Relaxed surfaces of ScNiSi (Pnma)

Miller indices refer to the conventional cell with roughly a = 6.4 Å, b = 4.0 Å, c = 6.9 Å. A slab's termination, or an adsorbate's site, needn't be the most stable one. Unless it was free, the lattice is the bulk crystal's, which may come from another functional.

A (101) slab with Sc2Si4 beyond the crystal's formula (Ni22Sc24Si26), relaxed in r2SCAN:
72
Lattice="7.9744 0 0 0 9.4269 0 0 0 27.1636" pbc="T T F"
Si 0.997 6.818 7.538
Si 2.984 2.089 7.622
Si 6.986 2.088 7.624
Sc 0.997 3.946 7.55
Sc 4.985 3.981 7.552
Sc 3.03 8.742 7.553
Sc 6.939 8.743 7.554
Ni 4.985 6.887 8.081
Ni 0.998 1.238 8.328
Ni 4.984 1.293 8.313
Si 3.033 5.844 8.346
Si 6.937 5.844 8.352
Ni 2.977 3.791 9.394
Ni 6.992 3.79 9.396
Si 0.997 8.592 9.4
Si 4.984 8.684 9.446
Ni 3.01 7.609 10.066
Ni 6.959 7.615 10.073
Si 0.997 2.907 10.191
Si 4.984 2.918 10.19
Sc 2.991 0.997 10.287
Sc 6.977 0.998 10.292
Sc 0.999 5.764 10.317
Sc 4.984 5.73 10.393
Sc 2.983 3.64 12.15
Sc 6.985 3.641 12.153
Si 2.988 6.497 12.213
Si 6.981 6.497 12.217
Sc 0.996 8.415 12.233
Sc 4.985 8.426 12.244
Ni 0.999 1.732 12.254
Ni 4.981 1.768 12.276
Si 2.992 0.866 13.108
Si 6.976 0.881 13.117
Ni 0.996 5.664 13.077
Ni 4.986 5.665 13.087
Si 0.999 3.482 14.047
Si 4.982 3.497 14.056
Ni 2.988 8.125 14.077
Ni 6.979 8.125 14.087
Ni 2.994 2.594 14.888
Ni 6.975 2.631 14.909
Sc 2.989 5.363 14.919
Sc 6.978 5.374 14.931
Si 0.993 7.293 14.947
Sc 0.99 0.722 15.011
Sc 4.991 0.723 15.014
Si 4.987 7.292 14.95
Sc 6.975 8.026 16.847
Sc 2.991 8.06 16.77
Sc 0.997 3.365 16.871
Sc 4.984 3.365 16.876
Si 2.99 1.444 16.973
Si 6.977 1.456 16.973
Ni 1.016 6.175 17.09
Ni 4.964 6.18 17.098
Si 2.991 5.105 17.717
Ni 0.982 0.572 17.768
Ni 4.998 0.572 17.77
Si 6.977 5.198 17.764
Ni 6.976 3.125 18.835
Si 1.037 7.945 18.812
Si 4.941 7.946 18.817
Ni 2.99 3.07 18.851
Ni 2.99 6.902 19.082
Si 0.989 2.275 19.539
Si 4.991 2.274 19.542
Sc 2.989 0.382 19.612
Sc 6.978 0.417 19.613
Sc 1.036 5.047 19.61
Sc 4.944 5.047 19.611
Si 6.977 6.971 19.626

A (101) slab with Sc2Si4 beyond the crystal's formula (Ni10Sc12Si14), relaxed in r2SCAN:
36
Lattice="3.9872 0 0 0 9.4269 0 0 0 27.1636" pbc="T T F"
Si 0.997 6.544 7.046
Sc 0.997 3.887 7.46
Sc 2.99 8.604 7.59
Si 2.99 1.995 7.662
Si 2.99 5.932 8.347
Ni 0.997 1.203 8.366
Ni 2.99 3.823 9.323
Si 0.997 8.619 9.509
Si 0.997 2.937 10.136
Ni 2.99 7.638 10.157
Sc 2.99 0.993 10.327
Sc 0.997 5.819 10.263
Sc 2.99 3.663 12.11
Ni 0.997 1.745 12.231
Si 2.99 6.501 12.236
Sc 0.997 8.419 12.286
Ni 0.997 5.62 13.039
Si 2.99 0.926 13.147
Si 0.997 3.437 14.017
Ni 2.99 8.17 14.125
Ni 2.99 2.618 14.932
Sc 2.99 5.37 14.878
Si 0.997 7.289 14.928
Sc 0.997 0.7 15.053
Sc 0.997 3.369 16.836
Sc 2.99 7.97 16.901
Si 2.99 1.426 17.027
Ni 0.997 6.152 17.007
Si 2.99 5.171 17.655
Ni 0.997 0.54 17.84
Ni 2.99 3.16 18.798
Si 0.997 7.857 18.817
Si 0.997 2.368 19.502
Sc 0.997 5.186 19.573
Sc 2.99 0.475 19.704
Si 2.99 7.246 20.118

A (101) slab with Sc2Si2 beyond the crystal's formula (Ni22Sc24Si24), relaxed in r2SCAN:
70
Lattice="3.9872 0 0 0 18.8537 0 0 0 27.1636" pbc="T T F"
Sc 2.99 8.732 7.545
Sc 0.997 13.493 7.544
Sc 0.997 3.952 7.553
Si 2.99 11.572 7.639
Si 2.99 2.015 7.679
Sc 2.99 18.058 7.701
Ni 0.997 6.882 8.066
Si 2.99 5.846 8.229
Ni 0.997 1.121 8.293
Ni 0.997 10.743 8.313
Si 2.99 15.337 8.314
Ni 2.99 3.766 9.387
Si 0.997 8.677 9.412
Ni 2.99 13.274 9.43
Si 0.997 18.035 9.56
Ni 2.99 7.603 10.024
Ni 2.99 17.018 10.109
Si 0.997 2.862 10.155
Si 0.997 12.365 10.186
Sc 0.997 5.709 10.314
Sc 2.99 10.445 10.29
Sc 0.997 15.228 10.269
Sc 2.99 0.965 10.351
Sc 2.99 3.63 12.114
Si 2.99 6.496 12.173
Sc 0.997 8.424 12.213
Sc 2.99 13.084 12.151
Si 2.99 15.907 12.239
Ni 0.997 1.744 12.28
Ni 0.997 11.2 12.284
Sc 0.997 17.832 12.293
Ni 0.997 5.658 13.043
Si 2.99 0.875 13.149
Si 2.99 10.296 13.104
Ni 0.997 15.097 13.108
Si 0.997 3.487 14.014
Ni 2.99 8.12 14.056
Si 0.997 12.92 14.059
Ni 2.99 17.559 14.12
Ni 2.99 2.618 14.884
Sc 2.99 5.385 14.87
Si 0.997 7.31 14.925
Ni 2.99 12.016 14.879
Sc 0.997 0.733 15.05
Sc 0.997 10.133 15.012
Sc 2.99 14.793 14.951
Si 0.997 16.721 14.991
Sc 0.997 3.398 16.812
Sc 2.99 17.507 16.85
Sc 2.99 7.989 16.895
Sc 0.997 12.772 16.874
Si 2.99 1.501 17.009
Si 2.99 10.852 16.977
Ni 0.997 6.199 17.055
Ni 0.997 15.614 17.14
Si 2.99 5.181 17.604
Ni 0.997 9.942 17.734
Ni 0.997 0.596 17.777
Si 2.99 14.539 17.752
Si 0.997 7.879 18.849
Ni 2.99 3.242 18.871
Ni 2.99 12.474 18.851
Si 0.997 17.371 18.934
Ni 2.99 16.335 19.097
Si 0.997 2.347 19.485
Sc 0.997 5.159 19.463
Si 0.997 11.644 19.524
Sc 2.99 0.411 19.611
Sc 2.99 9.724 19.619
Sc 0.997 14.485 19.618

A (101) slab with Ni2Sc2 beyond the crystal's formula (Ni24Sc24Si22), relaxed in r2SCAN:
70
Lattice="7.9744 0 0 0 9.4269 0 0 0 27.1636" pbc="T T F"
Si 6.979 2.058 7.514
Sc 6.978 8.688 7.538
Sc 0.985 3.968 7.614
Sc 4.996 3.967 7.616
Sc 2.991 8.75 7.561
Ni 1.016 6.861 8.085
Ni 4.965 6.862 8.088
Si 2.991 5.788 8.227
Si 6.977 5.853 8.266
Ni 0.98 1.334 8.415
Ni 5.002 1.338 8.419
Ni 2.991 3.645 9.303
Ni 6.976 3.74 9.371
Si 1.012 8.657 9.426
Si 4.97 8.659 9.427
Ni 2.991 7.546 9.992
Ni 6.977 7.616 10.03
Si 1 2.893 10.22
Si 4.98 2.894 10.226
Sc 2.99 0.996 10.287
Sc 6.978 0.988 10.298
Sc 0.997 5.704 10.347
Sc 4.984 5.703 10.351
Sc 2.987 3.646 12.128
Sc 6.981 3.647 12.129
Si 2.99 6.499 12.182
Si 6.977 6.502 12.187
Sc 0.993 8.418 12.24
Sc 4.988 8.418 12.242
Ni 1 1.763 12.33
Ni 4.981 1.771 12.342
Si 2.99 0.838 13.111
Si 6.978 0.843 13.115
Ni 0.998 5.69 13.085
Ni 4.983 5.694 13.098
Si 0.996 3.52 14.049
Si 4.985 3.524 14.053
Ni 2.991 8.096 14.065
Ni 6.977 8.099 14.079
Ni 2.993 2.591 14.821
Ni 6.975 2.599 14.834
Sc 2.986 5.371 14.922
Sc 6.982 5.372 14.923
Sc 0.993 0.715 15.035
Sc 4.988 0.717 15.036
Si 0.997 7.287 14.977
Si 4.984 7.29 14.982
Sc 2.99 8.086 16.813
Sc 6.978 8.086 16.817
Si 2.994 1.469 16.937
Si 6.974 1.47 16.944
Sc 0.996 3.375 16.866
Sc 4.984 3.367 16.877
Ni 0.997 6.173 17.133
Ni 4.983 6.243 17.171
Si 3.004 5.131 17.736
Si 6.963 5.133 17.738
Ni 0.998 0.622 17.793
Ni 4.983 0.718 17.86
Ni 2.972 3.024 18.745
Ni 6.994 3.028 18.749
Si 0.997 7.937 18.898
Si 4.983 8.002 18.936
Ni 3.009 6.928 19.075
Ni 6.958 6.929 19.079
Sc 2.979 0.395 19.548
Sc 6.989 0.395 19.549
Si 0.996 2.305 19.649
Sc 4.983 5.04 19.602
Sc 0.997 5.102 19.625

A (101) slab with Sc4 beyond the crystal's formula (Ni8Sc12Si8), relaxed in r2SCAN:
28
Lattice="3.9872 0 0 0 9.4269 0 0 0 26.2791" pbc="T T F"
Sc 2.99 1.515 7.644
Sc 0.997 4.923 7.835
Si 2.99 6.367 9.233
Ni 0.997 1.759 9.305
Sc 0.997 8.391 9.409
Sc 2.99 3.589 9.609
Si 2.99 0.856 10.279
Ni 0.997 5.628 10.261
Ni 2.99 8.125 11.158
Si 0.997 3.503 11.375
Ni 2.99 2.586 12.121
Sc 2.99 5.418 12.127
Si 0.997 7.328 12.103
Sc 0.997 0.713 12.224
Sc 2.99 8.013 14.055
Si 2.99 1.398 14.176
Sc 0.997 3.308 14.152
Ni 0.997 6.139 14.158
Si 2.99 5.223 14.904
Ni 0.997 0.6 15.121
Ni 2.99 3.098 16.018
Si 0.997 7.869 16
Sc 0.997 5.137 16.67
Sc 2.99 0.335 16.87
Si 0.997 2.359 17.046
Ni 2.99 6.966 16.974
Sc 2.99 3.803 18.444
Sc 0.997 7.21 18.635
